Relaxed point defects in Rh3GaSb (Pnma)

Each is one defect in a periodic cell, named by the atoms that it adds and removes. Nearby atoms may have rearranged, and its site needn't be the most stable one. Unless it was free, the lattice is the bulk crystal's, which may come from another functional.

One interstitial He atom (Ga4HeRh12Sb4), relaxed in r2SCAN with the lattice free:
21
Lattice="-0.0495 -5.4989 -0.1354 -7.1573 -0.063 -0.0244 -14.3439 -0.3321 -8.4622" pbc="T T T"
Rh -19.725 -5.85 -7.76
Ga -17.47 -4.505 -7.821
Rh -15.005 -4.181 -7.477
Rh -19.579 -3.165 -7.451
He -17.218 -1.748 -7.358
Sb -14.815 -1.567 -7.203
Rh -15.895 -5.725 -5.401
Rh -11.353 -4.652 -5.442
Sb -11.54 -1.755 -5.4
Ga -13.86 -4.318 -5.17
Rh -8.984 -2.95 -5.15
Rh -12.551 -3.046 -3.373
Ga -7.706 -1.626 -3.43
Rh -10.196 -1.279 -3.206
Rh -5.639 -0.251 -3.218
Sb -10.113 -4.207 -3.134
Sb -6.581 -4.369 -1.341
Rh -2.023 -2.748 -1.181
Rh -6.627 -1.757 -1.143
Ga -4.163 -1.44 -0.942
Rh -1.744 -0.044 -0.931
